Relaxed surfaces of MnCoAl2 (P4/mmm)

Miller indices refer to the conventional cell with roughly a = 2.9 Å, c = 6.0 Å. A slab's termination, or an adsorbate's site, needn't be the most stable one. Unless it was free, the lattice is the bulk crystal's, which may come from another functional.

A (102) slab (10 Al, 5 Co and 5 Mn atoms, net moment 12.7 μB), relaxed in r2SCAN:
20
Lattice="2.8009 0 0 0 8.4455 0 0 0 22.8632" pbc="T T F"
Al 1.4 2.643 6.949
Mn 0 4.918 7.162
Co 0 0.737 7.331
Al 1.4 7.202 7.288
Al 1.4 0.756 9.249
Mn 0 2.995 9.305
Al 1.4 5.24 9.422
Co 0 7.217 9.379
Mn 0 1.014 11.432
Co 0 5.237 11.432
Al 1.4 7.248 11.359
Al 1.4 3.226 11.504
Al 1.4 5.234 13.442
Co 0 3.258 13.484
Al 1.4 1.273 13.614
Mn 0 7.48 13.558
Co 0 1.292 15.533
Al 1.4 3.272 15.575
Mn 0 5.557 15.702
Al 1.4 7.831 15.914

A (001) slab (6 Al, 3 Co and 3 Mn atoms, net moment 8.5 μB), relaxed in r2SCAN with the first 6 atoms held:
12
Lattice="2.8009 0 0 0 2.8009 0 0 0 31.5112" pbc="T T F"
Al 1.4 1.4 11.73
Mn 0 0 13.46
Al 1.4 1.4 15.19
Co 0 0 16.621
Al 1.4 1.4 18.051
Mn 0 0 19.781
Mn 0 0 7.12
Al 1.4 1.4 8.878
Co 0 0 10.301
Al 1.4 1.4 21.538
Co 0 0 23.043
Al 1.4 1.4 24.337

A (103) slab (28 Al, 14 Co and 14 Mn atoms, net moment 39 μB), relaxed in r2SCAN:
56
Lattice="2.8009 0 0 0 21.0287 0 0 0 26.0657" pbc="T T F"
Mn 0 0.134 7.149
Al 1.4 2.354 7.724
Al 1.4 12.983 7.688
Co 0 14.832 8.036
Al 1.4 6.165 8.138
Al 1.4 16.766 8.086
Co 0 4.246 8.182
Mn 0 8.311 8.778
Mn 0 18.875 8.822
Al 1.4 10.502 9.276
Al 1.4 0.022 9.443
Co 0 12.459 9.581
Co 0 1.958 9.775
Al 1.4 14.473 9.941
Al 1.4 3.928 10.063
Mn 0 16.63 10.436
Mn 0 6.094 10.558
Al 1.4 8.272 11.059
Al 1.4 18.77 11.069
Co 0 10.245 11.311
Co 0 20.728 11.419
Al 1.4 12.204 11.577
Al 1.4 1.663 11.737
Mn 0 14.35 12.125
Mn 0 3.805 12.264
Al 1.4 16.486 12.671
Al 1.4 5.949 12.774
Co 0 7.937 13.033
Co 0 18.452 13.033
Al 1.4 9.926 13.292
Al 1.4 20.418 13.395
Mn 0 12.069 13.802
Mn 0 1.525 13.94
Al 1.4 14.211 14.328
Al 1.4 3.67 14.488
Co 0 16.175 14.646
Co 0 5.629 14.755
Al 1.4 7.603 15.006
Al 1.4 18.134 14.997
Mn 0 9.781 15.507
Mn 0 20.273 15.63
Al 1.4 11.947 16.003
Al 1.4 1.402 16.125
Co 0 13.916 16.29
Co 0 3.416 16.484
Al 1.4 15.852 16.622
Al 1.4 5.373 16.789
Mn 0 18.028 17.244
Mn 0 7.564 17.288
Al 1.4 9.71 17.928
Co 0 11.629 17.883
Co 0 1.043 18.03
Al 1.4 20.137 17.98
Al 1.4 13.52 18.342
Al 1.4 2.892 18.378
Mn 0 15.74 18.916
